Relaxed structures from a DFT study of these cases:
- MoO2Cl2 adsorbed on a full inhibitor layer of trichloro(propyl)silane (bound by Si(nPr)Cl3 + H* → SiC3H7Cl2* + HCl; 2.7 per nm²) on amorphous Al2O3 with 7.2 OH per nm²
- the reaction O-H* + MoO2Cl2 → O-MoO2Cl* + HCl at a full inhibitor layer of trichloro(propyl)silane (bound by Si(nPr)Cl3 + H* → SiC3H7Cl2* + HCl; 2.7 per nm²) on amorphous Al2O3 with 7.2 OH per nm²
- the reaction O-[C3H7Cl2Si]* + MoO2Cl2 → O-MoOCl2(O[C3H7Cl2Si])* at a full inhibitor layer of trichloro(propyl)silane (bound by Si(nPr)Cl3 + H* → SiC3H7Cl2* + HCl; 2.7 per nm²) on amorphous Al2O3 with 7.2 OH per nm²
- MoO2Cl2 adsorbed on a full inhibitor layer of trichloro(propyl)silane (bound by Si(nPr)Cl3 + H* → SiC3H7Cl2* + HCl; 2.7 per nm²), less one molecule per cell, on amorphous Al2O3 with 7.2 OH per nm²
- the reaction O-H* + MoO2Cl2 → O-MoO2Cl* + HCl at a full inhibitor layer of trichloro(propyl)silane (bound by Si(nPr)Cl3 + H* → SiC3H7Cl2* + HCl; 2.7 per nm²), less one molecule per cell, on amorphous Al2O3 with 7.2 OH per nm²
- the reaction O-[C3H7Cl2Si]* + MoO2Cl2 → O-MoOCl2(O[C3H7Cl2Si])* at a full inhibitor layer of trichloro(propyl)silane (bound by Si(nPr)Cl3 + H* → SiC3H7Cl2* + HCl; 2.7 per nm²), less one molecule per cell, on amorphous Al2O3 with 7.2 OH per nm²

They can include metastable forms and reference structures, such as a clean host or a free molecule. Learned potentials proposed many of the starting structures, and made any amorphous part.

A slab (Al36C9Cl8H32MoO63Si3), relaxed in r2SCAN+rVV10 with the first 52 atoms held:
152
Lattice="10.3634 0 0 -0.0736 10.699 0 0 0 30" pbc="T T F"
H 0.559 4.656 6
H 9.607 0.713 6.199
H 5.632 10.403 6.731
O 0.467 5.129 6.829
O 9.748 10.666 6.761
H 9.216 6.821 7.071
O 5.081 10.394 7.52
H 5.85 3.325 7.611
H 1.074 0.032 7.696
O 8.667 6.339 7.703
O 9.895 2.857 7.856
O 7.309 9.059 7.923
O 7.394 1.112 8.008
O 5.21 2.731 8.013
O 2.407 3.369 8.13
Al 9.449 4.684 8.081
Al 1.776 5.05 8.104
O 2.843 6.349 8.106
Al 8.641 10.293 8.097
O 1.708 0.529 8.281
Al 1.059 2.227 8.485
Al 5.694 1.061 8.626
O 7.882 4.029 8.639
O 9.609 8.793 8.656
Al 8.473 2.212 8.85
Al 5.698 9.097 8.78
Al 8.071 7.672 8.858
O 3.776 9.044 9.201
Al 3.864 3.176 9.336
O 0.419 4.942 9.326
O 9.387 0.712 9.424
Al 3.141 7.388 9.432
O 4.031 1.361 9.509
O 6.329 7.542 9.528
Al 2.936 10.63 9.5
O 5.972 10.427 9.972
Al 6.879 4.149 10.114
O 0.801 2.328 10.245
O 5.134 4.168 10.174
Al 10.305 8.272 10.16
O 1.593 7.613 10.329
O 9.011 7.104 10.36
O 7.605 2.534 10.503
O 2.728 4.054 10.619
Al 0.226 0.58 10.739
O 4.096 6.629 10.674
Al 0.954 4.024 10.781
O 1.936 10.629 10.955
O 7.274 5.504 11.122
Al 5.875 6.843 11.183
O 9.971 9.604 11.252
Al 4.009 4.947 11.604
Al 5.881 10.124 11.642
Al 8.889 5.924 11.703
O 10.067 4.554 11.955
Al 8.01 1.813 12.09
Al 1.998 7.285 12.083
O 9.732 1.309 12.205
O 6.378 8.456 12.184
O 4.381 10.531 12.513
O 6.881 0.548 12.58
O 2.471 5.655 12.555
O 5.236 5.971 12.614
O 0.295 7.46 12.692
Al 2.54 10.396 12.693
O 4.504 3.589 12.796
Al 10.092 9.153 12.904
O 2.752 8.535 13.081
O 7.615 3.106 13.186
O 2.297 1.438 13.296
O 8.635 5.943 13.509
O 0.888 10.239 13.536
Al 0.373 1.224 13.722
Al 3.508 2.546 13.786
Al 6.017 3.33 13.807
Al 9.712 4.364 13.829
Al 7.083 8.523 13.857
O 8.831 8.632 13.984
Al 5.334 0.223 14.05
Al 2.261 5.408 14.294
Al 5.157 6.146 14.32
O 0.207 2.887 14.369
O 5.053 1.901 14.495
O 0.561 5.538 14.535
Al 9.976 7.066 14.464
O 2.578 3.725 14.746
H 1.627 3.348 14.806
O 3.512 6.558 14.837
O 6.518 7.154 14.768
O 6.6 9.988 14.788
O 9.405 0.836 14.942
O 6.053 4.72 14.911
Al 2.865 8.32 14.95
O 3.833 9.995 14.943
Al 7.653 5.636 15.093
O 1.028 8.054 15.238
O 8.66 4.178 15.353
Al 8.051 0.016 15.681
Al 9.215 2.524 15.742
O 8.864 6.768 15.947
H 3.814 10.237 15.883
H 0.899 8.212 16.185
O 7.6 1.662 16.272
H 8.505 7.593 16.311
O 3.108 8.331 16.74
H 6.977 1.96 16.948
O 8.358 9.561 16.929
O 10.157 2.519 17.209
Cl 2.744 1.854 17.354
Cl 1.532 4.937 17.687
Cl 5.37 6.492 17.678
Si 1.076 2.937 18.024
Si 4.074 8.105 17.966
Cl 5.302 9.788 18.093
O 5.862 2.666 18.319
Cl 0.607 9.728 18.314
Si 8.911 9.561 18.427
H 8.775 7.172 18.814
C 8.488 8.054 19.402
Cl 8.343 0.527 19.487
H 2.6 6.982 19.491
H 7.395 8.026 19.487
C 3.294 7.823 19.617
O 4.015 4.097 19.712
C 0.955 2.661 19.845
Mo 5.2 2.923 19.85
H 2.68 8.699 19.852
H 0.658 1.614 19.981
H 9.361 3.555 20.042
H 1.947 2.768 20.292
H 0.323 4.623 20.464
H 4.919 6.699 20.491
C 10.331 3.591 20.551
H 10.221 7.919 20.681
Cl 4.303 1.075 20.754
C 4.266 7.534 20.764
C 9.135 8.002 20.791
H 4.918 8.401 20.919
H 8.782 5.891 21.107
Cl 6.77 3.721 21.234
H 8.95 8.942 21.321
C 8.609 6.838 21.621
H 7.533 6.933 21.786
H 2.901 6.318 21.921
C 10.157 3.225 22.02
H 9.735 2.222 22.121
C 3.535 7.198 22.058
H 2.892 8.024 22.372
H 0.758 3.233 22.535
H 9.497 3.924 22.537
H 9.098 6.788 22.596
H 4.233 6.987 22.87

A slab (Al36C9Cl8H32MoO63Si3), relaxed in r2SCAN+rVV10 with the first 52 atoms held:
152
Lattice="10.3634 0 0 -0.0736 10.699 0 0 0 30" pbc="T T F"
H 0.559 4.656 6
H 9.607 0.713 6.199
H 5.632 10.403 6.731
O 0.467 5.129 6.829
O 9.748 10.666 6.761
H 9.216 6.821 7.071
O 5.081 10.394 7.52
H 5.85 3.325 7.611
H 1.074 0.032 7.696
O 8.667 6.339 7.703
O 9.895 2.857 7.856
O 7.309 9.059 7.923
O 7.394 1.112 8.008
O 5.21 2.731 8.013
O 2.407 3.369 8.13
Al 9.449 4.684 8.081
Al 1.776 5.05 8.104
O 2.843 6.349 8.106
Al 8.641 10.293 8.097
O 1.708 0.529 8.281
Al 1.059 2.227 8.485
Al 5.694 1.061 8.626
O 7.882 4.029 8.639
O 9.609 8.793 8.656
Al 8.473 2.212 8.85
Al 5.698 9.097 8.78
Al 8.071 7.672 8.858
O 3.776 9.044 9.201
Al 3.864 3.176 9.336
O 0.419 4.942 9.326
O 9.387 0.712 9.424
Al 3.141 7.388 9.432
O 4.031 1.361 9.509
O 6.329 7.542 9.528
Al 2.936 10.63 9.5
O 5.972 10.427 9.972
Al 6.879 4.149 10.114
O 0.801 2.328 10.245
O 5.134 4.168 10.174
Al 10.305 8.272 10.16
O 1.593 7.613 10.329
O 9.011 7.104 10.36
O 7.605 2.534 10.503
O 2.728 4.054 10.619
Al 0.226 0.58 10.739
O 4.096 6.629 10.674
Al 0.954 4.024 10.781
O 1.936 10.629 10.955
O 7.274 5.504 11.122
Al 5.875 6.843 11.183
O 9.971 9.604 11.252
Al 4.009 4.947 11.604
Al 5.881 10.124 11.641
Al 8.889 5.923 11.702
O 10.066 4.552 11.954
Al 8.01 1.813 12.091
Al 1.999 7.285 12.083
O 9.731 1.308 12.207
O 6.377 8.457 12.185
O 4.381 10.533 12.513
O 6.88 0.548 12.581
O 2.473 5.656 12.557
O 5.236 5.97 12.614
O 0.296 7.459 12.69
Al 2.54 10.396 12.693
O 4.505 3.588 12.795
Al 10.093 9.152 12.903
O 2.753 8.536 13.08
O 7.616 3.107 13.187
O 2.297 1.438 13.296
O 8.634 5.94 13.506
O 0.887 10.238 13.537
Al 0.371 1.221 13.726
Al 3.509 2.545 13.785
Al 6.017 3.333 13.805
Al 9.71 4.361 13.829
Al 7.083 8.528 13.858
Al 5.338 0.226 14.049
O 8.831 8.63 13.981
Al 2.261 5.409 14.295
Al 5.157 6.149 14.319
O 0.205 2.885 14.372
O 5.055 1.903 14.495
O 0.56 5.537 14.532
Al 9.977 7.064 14.459
O 2.578 3.725 14.743
H 1.627 3.348 14.804
O 3.512 6.561 14.839
O 6.519 7.156 14.766
O 6.601 9.991 14.794
O 6.053 4.722 14.911
Al 2.865 8.323 14.947
O 3.832 10 14.939
O 9.404 0.833 14.95
Al 7.653 5.635 15.09
O 1.028 8.053 15.234
O 8.661 4.178 15.357
Al 8.049 0.017 15.698
Al 9.222 2.524 15.749
O 8.863 6.771 15.941
H 3.802 10.247 15.876
H 0.896 8.224 16.179
O 7.606 1.666 16.286
H 8.497 7.599 16.291
O 3.104 8.347 16.737
H 6.972 1.993 16.936
O 8.345 9.549 16.937
O 10.168 2.514 17.215
Cl 2.762 1.857 17.348
Cl 1.526 4.941 17.646
Cl 5.383 6.543 17.672
Si 1.096 2.938 18.014
Si 4.052 8.13 17.978
O 5.903 2.996 18.212
Cl 5.246 9.83 18.162
Cl 0.606 9.748 18.305
Si 8.919 9.493 18.429
H 8.978 7.134 18.504
C 8.595 7.861 19.234
H 7.51 7.706 19.267
Cl 8.32 0.403 19.549
H 2.638 6.906 19.483
C 3.266 7.796 19.616
O 3.956 4.239 19.659
C 0.977 2.684 19.841
Mo 5.36 3.335 19.773
H 2.589 8.626 19.844
H 0.611 1.66 19.982
H 9.45 3.718 19.998
H 1.977 2.728 20.285
H 0.475 4.686 20.447
C 0.044 3.683 20.529
H 4.988 6.823 20.486
C 9.221 7.587 20.61
H 10.242 7.981 20.644
H 9.318 6.504 20.73
C 4.25 7.58 20.768
Cl 4.898 1.45 20.892
Cl 6.886 4.563 20.874
H 4.811 8.503 20.947
H 8.314 9.229 21.717
H 7.394 7.727 21.764
C 8.405 8.143 21.77
H 3.015 6.2 21.886
C 10.169 3.343 21.994
C 3.547 7.141 22.047
H 9.674 2.373 22.093
H 2.815 7.885 22.369
H 0.752 3.289 22.539
H 9.543 4.093 22.484
H 8.865 7.89 22.727
H 4.258 6.993 22.863

A slab (Al36C9Cl8H32MoO63Si3), relaxed in r2SCAN+rVV10 with the first 52 atoms held:
152
Lattice="10.3634 0 0 -0.0736 10.699 0 0 0 30" pbc="T T F"
H 0.559 4.656 6
H 9.607 0.713 6.199
H 5.632 10.403 6.731
O 0.467 5.129 6.829
O 9.748 10.666 6.761
H 9.216 6.821 7.071
O 5.081 10.394 7.52
H 5.85 3.325 7.611
H 1.074 0.032 7.696
O 8.667 6.339 7.703
O 9.895 2.857 7.856
O 7.309 9.059 7.923
O 7.394 1.112 8.008
O 5.21 2.731 8.013
O 2.407 3.369 8.13
Al 9.449 4.684 8.081
Al 1.776 5.05 8.104
O 2.843 6.349 8.106
Al 8.641 10.293 8.097
O 1.708 0.529 8.281
Al 1.059 2.227 8.485
Al 5.694 1.061 8.626
O 7.882 4.029 8.639
O 9.609 8.793 8.656
Al 8.473 2.212 8.85
Al 5.698 9.097 8.78
Al 8.071 7.672 8.858
O 3.776 9.044 9.201
Al 3.864 3.176 9.336
O 0.419 4.942 9.326
O 9.387 0.712 9.424
Al 3.141 7.388 9.432
O 4.031 1.361 9.509
O 6.329 7.542 9.528
Al 2.936 10.63 9.5
O 5.972 10.427 9.972
Al 6.879 4.149 10.114
O 0.801 2.328 10.245
O 5.134 4.168 10.174
Al 10.305 8.272 10.16
O 1.593 7.613 10.329
O 9.011 7.104 10.36
O 7.605 2.534 10.503
O 2.728 4.054 10.619
Al 0.226 0.58 10.739
O 4.096 6.629 10.674
Al 0.954 4.024 10.781
O 1.936 10.629 10.955
O 7.274 5.504 11.122
Al 5.875 6.843 11.183
O 9.971 9.604 11.252
Al 4.009 4.947 11.604
Al 5.881 10.123 11.641
Al 8.889 5.924 11.703
O 10.068 4.555 11.955
Al 8.011 1.814 12.091
Al 1.998 7.284 12.083
O 9.731 1.309 12.205
O 6.379 8.456 12.185
O 4.381 10.531 12.512
O 6.879 0.549 12.581
O 2.471 5.654 12.556
O 5.236 5.971 12.614
O 0.295 7.458 12.691
Al 2.54 10.396 12.692
O 4.504 3.588 12.795
Al 10.093 9.152 12.903
O 2.751 8.535 13.08
O 7.616 3.107 13.186
O 2.298 1.439 13.296
O 8.634 5.943 13.508
O 0.888 10.238 13.535
Al 0.374 1.224 13.722
Al 3.509 2.546 13.786
Al 6.017 3.331 13.806
Al 9.711 4.362 13.83
Al 7.083 8.522 13.858
Al 5.339 0.224 14.048
O 8.832 8.631 13.983
Al 2.261 5.409 14.294
Al 5.157 6.147 14.321
O 0.206 2.886 14.37
O 5.054 1.901 14.495
O 0.561 5.537 14.536
Al 9.976 7.065 14.463
O 2.581 3.726 14.749
H 1.632 3.349 14.812
O 3.511 6.56 14.836
O 6.518 7.155 14.771
O 6.603 9.988 14.788
O 9.406 0.835 14.941
O 6.052 4.72 14.911
Al 2.864 8.321 14.947
O 3.835 9.993 14.94
Al 7.652 5.635 15.094
O 1.026 8.055 15.235
O 8.659 4.177 15.354
Al 8.056 0.012 15.684
Al 9.215 2.523 15.743
O 8.865 6.767 15.946
H 3.816 10.234 15.879
H 0.897 8.216 16.181
O 7.603 1.656 16.28
H 8.508 7.593 16.309
O 3.099 8.335 16.738
O 8.373 9.552 16.924
H 6.989 1.944 16.968
O 10.157 2.523 17.211
Cl 2.737 1.842 17.366
Cl 1.55 4.93 17.708
Cl 5.333 6.469 17.677
Si 1.074 2.933 18.033
Si 4.069 8.105 17.96
Cl 5.321 9.772 18.062
Cl 0.603 9.686 18.349
O 5.869 2.567 18.386
Si 8.907 9.53 18.43
H 8.772 7.138 18.772
H 7.355 7.97 19.387
C 8.45 8.006 19.362
Cl 8.343 0.486 19.503
H 2.57 7.051 19.515
C 3.299 7.863 19.622
O 4.05 4.032 19.778
C 0.942 2.659 19.854
Mo 5.178 2.801 19.906
H 2.725 8.765 19.859
H 0.668 1.607 19.998
H 9.323 3.49 20.066
H 1.931 2.792 20.302
H 0.254 4.615 20.435
H 4.862 6.66 20.501
C 10.3 3.573 20.554
Cl 4.184 0.968 20.738
H 10.108 7.846 20.736
C 4.276 7.547 20.759
C 9.016 7.922 20.784
H 4.99 8.372 20.869
H 8.645 5.803 21.015
H 8.795 8.846 21.326
Cl 6.746 3.482 21.354
C 8.446 6.734 21.548
H 7.362 6.827 21.656
C 10.168 3.24 22.035
H 2.863 6.466 21.99
C 3.552 7.31 22.079
H 9.786 2.225 22.17
H 2.968 8.187 22.369
H 0.777 3.299 22.531
H 9.49 3.927 22.546
H 8.88 6.652 22.547
H 4.253 7.089 22.887

A slab (Al36C9Cl6H32O61Si3), relaxed in r2SCAN+rVV10 with the first 52 atoms held:
147
Lattice="10.3634 0 0 -0.0736 10.699 0 0 0 30" pbc="T T F"
H 0.559 4.656 6
H 9.607 0.713 6.199
H 5.632 10.403 6.731
O 0.467 5.129 6.829
O 9.748 10.666 6.761
H 9.216 6.821 7.071
O 5.081 10.394 7.52
H 5.85 3.325 7.611
H 1.074 0.032 7.696
O 8.667 6.339 7.703
O 9.895 2.857 7.856
O 7.309 9.059 7.923
O 7.394 1.112 8.008
O 5.21 2.731 8.013
O 2.407 3.369 8.13
Al 9.449 4.684 8.081
Al 1.776 5.05 8.104
O 2.843 6.349 8.106
Al 8.641 10.293 8.097
O 1.708 0.529 8.281
Al 1.059 2.227 8.485
Al 5.694 1.061 8.626
O 7.882 4.029 8.639
O 9.609 8.793 8.656
Al 8.473 2.212 8.85
Al 5.698 9.097 8.78
Al 8.071 7.672 8.858
O 3.776 9.044 9.201
Al 3.864 3.176 9.336
O 0.419 4.942 9.326
O 9.387 0.712 9.424
Al 3.141 7.388 9.432
O 4.031 1.361 9.509
O 6.329 7.542 9.528
Al 2.936 10.63 9.5
O 5.972 10.427 9.972
Al 6.879 4.149 10.114
O 0.801 2.328 10.245
O 5.134 4.168 10.174
Al 10.305 8.272 10.16
O 1.593 7.613 10.329
O 9.011 7.104 10.36
O 7.605 2.534 10.503
O 2.728 4.054 10.619
Al 0.226 0.58 10.739
O 4.096 6.629 10.674
Al 0.954 4.024 10.781
O 1.936 10.629 10.955
O 7.274 5.504 11.122
Al 5.875 6.843 11.183
O 9.971 9.604 11.252
Al 4.009 4.947 11.604
Al 5.882 10.123 11.64
Al 8.889 5.923 11.703
O 10.068 4.553 11.957
Al 8.011 1.814 12.09
Al 1.997 7.286 12.083
O 9.732 1.31 12.205
O 6.377 8.455 12.184
O 4.381 10.533 12.506
O 6.882 0.548 12.579
O 2.472 5.657 12.557
O 5.236 5.971 12.616
O 0.294 7.458 12.693
Al 2.541 10.396 12.693
O 4.504 3.588 12.791
Al 10.092 9.152 12.904
O 2.751 8.537 13.079
O 7.616 3.107 13.186
O 2.296 1.44 13.29
O 8.636 5.939 13.509
O 0.886 10.239 13.538
Al 0.374 1.224 13.723
Al 3.508 2.545 13.782
Al 6.016 3.335 13.8
Al 9.711 4.36 13.832
Al 7.08 8.522 13.857
Al 5.334 0.227 14.043
O 8.828 8.634 13.983
Al 2.261 5.413 14.295
Al 5.154 6.149 14.323
O 0.206 2.884 14.376
O 5.057 1.905 14.49
O 0.561 5.535 14.544
Al 9.978 7.064 14.466
O 2.583 3.73 14.739
H 1.637 3.351 14.811
O 3.51 6.564 14.842
O 6.518 7.153 14.77
O 6.593 9.988 14.784
O 9.398 0.836 14.942
O 6.05 4.72 14.913
Al 2.864 8.328 14.95
O 3.827 10.007 14.929
Al 7.652 5.633 15.091
O 1.026 8.055 15.235
O 8.656 4.171 15.356
Al 9.226 2.522 15.748
Al 7.979 10.697 15.679
O 8.862 6.766 15.944
H 3.785 10.259 15.864
H 0.882 8.251 16.174
O 7.605 1.643 16.297
H 8.497 7.592 16.301
O 3.113 8.37 16.733
O 8.32 9.522 16.913
H 7.029 1.888 17.023
Cl 2.702 1.693 17.191
O 10.156 2.522 17.221
Cl 1.698 4.811 17.73
Cl 5.338 6.536 17.715
Si 1.135 2.823 17.992
Si 4.026 8.134 17.998
Cl 5.228 9.821 18.244
Cl 0.579 9.595 18.262
Si 8.883 9.469 18.41
H 8.664 7.075 18.686
C 8.431 7.935 19.327
H 2.406 7.054 19.414
H 7.34 7.947 19.435
Cl 8.375 0.421 19.503
C 3.166 7.821 19.605
C 1.071 2.497 19.808
H 0.832 1.435 19.935
H 2.62 8.734 19.864
H 9.427 3.253 20.046
H 2.069 2.649 20.233
H 0.314 4.418 20.433
C 0.037 3.364 20.534
H 4.62 6.501 20.505
H 10.178 7.641 20.559
C 9.099 7.769 20.695
C 4.059 7.4 20.774
H 8.638 5.66 20.893
H 4.801 8.182 20.969
H 8.971 8.683 21.285
C 8.528 6.584 21.465
H 7.463 6.727 21.659
H 2.523 6.334 21.868
C 10.275 3.003 22.009
C 3.246 7.136 22.037
H 9.966 1.962 22.126
H 2.689 8.026 22.338
H 9.033 6.451 22.424
H 0.868 3.127 22.523
H 9.539 3.632 22.512
H 3.886 6.841 22.871

A slab (Al36C9Cl6H32O61Si3), relaxed in r2SCAN+rVV10 with the first 52 atoms held:
147
Lattice="10.3634 0 0 -0.0736 10.699 0 0 0 30" pbc="T T F"
H 0.559 4.656 6
H 9.607 0.713 6.199
H 5.632 10.403 6.731
O 0.467 5.129 6.829
O 9.748 10.666 6.761
H 9.216 6.821 7.071
O 5.081 10.394 7.52
H 5.85 3.325 7.611
H 1.074 0.032 7.696
O 8.667 6.339 7.703
O 9.895 2.857 7.856
O 7.309 9.059 7.923
O 7.394 1.112 8.008
O 5.21 2.731 8.013
O 2.407 3.369 8.13
Al 9.449 4.684 8.081
Al 1.776 5.05 8.104
O 2.843 6.349 8.106
Al 8.641 10.293 8.097
O 1.708 0.529 8.281
Al 1.059 2.227 8.485
Al 5.694 1.061 8.626
O 7.882 4.029 8.639
O 9.609 8.793 8.656
Al 8.473 2.212 8.85
Al 5.698 9.097 8.78
Al 8.071 7.672 8.858
O 3.776 9.044 9.201
Al 3.864 3.176 9.336
O 0.419 4.942 9.326
O 9.387 0.712 9.424
Al 3.141 7.388 9.432
O 4.031 1.361 9.509
O 6.329 7.542 9.528
Al 2.936 10.63 9.5
O 5.972 10.427 9.972
Al 6.879 4.149 10.114
O 0.801 2.328 10.245
O 5.134 4.168 10.174
Al 10.305 8.272 10.16
O 1.593 7.613 10.329
O 9.011 7.104 10.36
O 7.605 2.534 10.503
O 2.728 4.054 10.619
Al 0.226 0.58 10.739
O 4.096 6.629 10.674
Al 0.954 4.024 10.781
O 1.936 10.629 10.955
O 7.274 5.504 11.122
Al 5.875 6.843 11.183
O 9.971 9.604 11.252
Al 4.009 4.947 11.604
Al 5.881 10.124 11.642
Al 8.89 5.923 11.702
O 10.066 4.551 11.954
Al 8.01 1.813 12.09
Al 1.999 7.285 12.084
O 9.732 1.309 12.207
O 6.376 8.456 12.185
O 4.381 10.532 12.512
O 6.882 0.548 12.579
O 2.473 5.656 12.557
O 5.237 5.97 12.615
O 0.294 7.458 12.69
Al 2.54 10.395 12.694
O 4.504 3.588 12.792
Al 10.092 9.151 12.903
O 2.753 8.535 13.083
O 7.616 3.106 13.185
O 2.297 1.437 13.296
O 8.634 5.94 13.506
O 0.886 10.238 13.539
Al 0.373 1.223 13.724
Al 3.509 2.546 13.784
Al 6.016 3.334 13.801
Al 9.709 4.358 13.827
Al 7.081 8.524 13.858
Al 5.333 0.225 14.05
O 8.83 8.633 13.983
Al 2.261 5.409 14.297
Al 5.156 6.148 14.322
O 0.209 2.885 14.373
O 5.056 1.904 14.494
O 0.559 5.533 14.53
Al 9.979 7.062 14.46
O 2.581 3.725 14.744
H 1.631 3.347 14.807
O 3.512 6.559 14.841
O 6.518 7.154 14.77
O 6.599 9.99 14.788
O 9.401 0.839 14.949
O 6.052 4.72 14.912
O 3.833 10.003 14.94
Al 2.866 8.322 14.953
Al 7.654 5.634 15.088
O 1.03 8.047 15.234
O 8.657 4.172 15.353
Al 7.984 10.698 15.688
Al 9.231 2.525 15.755
O 8.864 6.767 15.939
H 3.809 10.24 15.881
H 0.889 8.237 16.175
O 7.613 1.645 16.31
H 8.502 7.598 16.289
O 3.118 8.353 16.738
O 8.329 9.521 16.919
H 7.045 1.886 17.044
O 10.164 2.546 17.224
Cl 2.736 1.904 17.395
Cl 1.537 4.993 17.64
Cl 5.349 6.525 17.723
Si 1.076 2.997 18.038
Si 4.045 8.131 17.996
Cl 0.617 9.666 18.198
Cl 5.245 9.826 18.204
Si 8.93 9.466 18.403
H 8.321 7.145 18.49
C 8.524 7.881 19.276
Cl 8.401 0.398 19.514
H 2.527 6.998 19.482
H 3.568 3.871 19.614
C 3.222 7.835 19.625
H 0.13 7.112 19.691
H 7.57 8.039 19.791
H 2.606 8.713 19.849
C 0.888 2.822 19.875
H 1.073 1.767 20.114
H 10.184 2.987 20.064
C 9.572 7.318 20.243
C 3.235 3.559 20.607
H 1.462 4.778 20.571
H 9.216 6.35 20.609
H 4.759 6.651 20.57
H 3.525 2.513 20.739
C 1.73 3.736 20.772
C 4.166 7.542 20.795
H 4.875 8.367 20.91
H -0.048 9.172 21.105
H 3.779 4.154 21.342
C 9.872 8.227 21.427
H 1.455 3.545 21.814
H 2.699 6.507 22.009
H 8.961 8.464 21.982
C 3.406 7.336 22.099
H 0.209 7.752 22.115
H 2.834 8.229 22.363
H 4.082 7.113 22.926

A slab (Al36C9Cl6H32O61Si3), relaxed in r2SCAN+rVV10 with the first 52 atoms held:
147
Lattice="10.3634 0 0 -0.0736 10.699 0 0 0 30" pbc="T T F"
H 0.559 4.656 6
H 9.607 0.713 6.199
H 5.632 10.403 6.731
O 0.467 5.129 6.829
O 9.748 10.666 6.761
H 9.216 6.821 7.071
O 5.081 10.394 7.52
H 5.85 3.325 7.611
H 1.074 0.032 7.696
O 8.667 6.339 7.703
O 9.895 2.857 7.856
O 7.309 9.059 7.923
O 7.394 1.112 8.008
O 5.21 2.731 8.013
O 2.407 3.369 8.13
Al 9.449 4.684 8.081
Al 1.776 5.05 8.104
O 2.843 6.349 8.106
Al 8.641 10.293 8.097
O 1.708 0.529 8.281
Al 1.059 2.227 8.485
Al 5.694 1.061 8.626
O 7.882 4.029 8.639
O 9.609 8.793 8.656
Al 8.473 2.212 8.85
Al 5.698 9.097 8.78
Al 8.071 7.672 8.858
O 3.776 9.044 9.201
Al 3.864 3.176 9.336
O 0.419 4.942 9.326
O 9.387 0.712 9.424
Al 3.141 7.388 9.432
O 4.031 1.361 9.509
O 6.329 7.542 9.528
Al 2.936 10.63 9.5
O 5.972 10.427 9.972
Al 6.879 4.149 10.114
O 0.801 2.328 10.245
O 5.134 4.168 10.174
Al 10.305 8.272 10.16
O 1.593 7.613 10.329
O 9.011 7.104 10.36
O 7.605 2.534 10.503
O 2.728 4.054 10.619
Al 0.226 0.58 10.739
O 4.096 6.629 10.674
Al 0.954 4.024 10.781
O 1.936 10.629 10.955
O 7.274 5.504 11.122
Al 5.875 6.843 11.183
O 9.971 9.604 11.252
Al 4.009 4.947 11.604
Al 5.876 10.122 11.636
Al 8.892 5.92 11.703
O 10.083 4.566 11.963
Al 8.008 1.816 12.094
Al 2.006 7.29 12.084
O 9.725 1.302 12.206
O 6.371 8.456 12.182
O 4.378 10.551 12.497
O 6.872 0.547 12.583
O 2.478 5.652 12.571
O 5.233 5.973 12.619
O 0.309 7.467 12.702
Al 2.541 10.419 12.686
O 4.501 3.581 12.767
Al 10.107 9.167 12.909
O 2.753 8.556 13.068
O 7.595 3.106 13.183
O 2.29 1.478 13.287
O 8.655 5.949 13.511
O 0.899 10.263 13.536
Al 0.373 1.249 13.733
Al 3.518 2.553 13.777
Al 6.006 3.351 13.797
Al 7.087 8.527 13.849
Al 9.744 4.373 13.853
Al 5.36 0.243 14.02
O 8.835 8.641 13.977
Al 2.276 5.441 14.308
Al 5.151 6.167 14.326
O 0.15 2.882 14.371
O 5.059 1.91 14.486
Al 9.983 7.076 14.465
O 0.584 5.548 14.579
O 2.873 3.85 14.849
O 3.512 6.619 14.841
O 6.525 7.161 14.767
O 6.597 9.985 14.779
O 6.045 4.735 14.913
Al 2.859 8.365 14.94
O 3.856 10.011 14.92
O 9.411 0.81 14.966
Al 7.655 5.644 15.083
O 1.021 8.083 15.226
O 8.648 4.194 15.362
Al 9.204 2.528 15.713
H 2.453 3.528 15.663
Al 7.973 10.695 15.68
O 8.865 6.783 15.943
H 3.855 10.239 15.862
O 7.569 1.65 16.243
H 0.88 8.286 16.164
H 8.492 7.611 16.285
O 3.072 8.417 16.737
Cl 2.509 1.594 16.932
H 6.97 1.92 16.941
O 8.28 9.52 16.928
O 10.026 2.522 17.269
Cl 5.281 6.579 17.736
Cl 1.742 4.646 17.832
Si 1.044 2.681 17.998
Si 3.982 8.188 18.002
Cl 5.188 9.877 18.227
Cl 0.542 9.654 18.263
Si 8.851 9.436 18.418
H 8.869 7.039 18.601
H 7.423 7.714 19.329
C 8.511 7.835 19.267
H 2.371 7.141 19.471
Cl 8.273 0.313 19.577
C 3.133 7.915 19.623
H 2.904 0.953 19.694
C 1.138 2.187 19.775
H 0.434 1.361 19.913
H 2.589 8.836 19.857
H 3.232 2.612 20.136
C 2.525 1.79 20.288
H 0.742 3.029 20.357
H 9.296 5.523 20.611
H 4.561 6.604 20.574
H 10.227 7.851 20.58
C 9.148 7.685 20.652
C 4.044 7.542 20.794
H 4.822 8.304 20.91
C 8.885 6.309 21.251
H 8.76 8.461 21.319
H 7.812 6.124 21.35
C 2.496 1.394 21.759
H 1.804 0.563 21.92
H 2.496 6.633 22.007
H 3.483 1.084 22.106
C 3.262 7.407 22.095
H 9.337 6.211 22.24
H 2.759 8.344 22.346
H 2.164 2.225 22.385
H 3.914 7.141 22.93
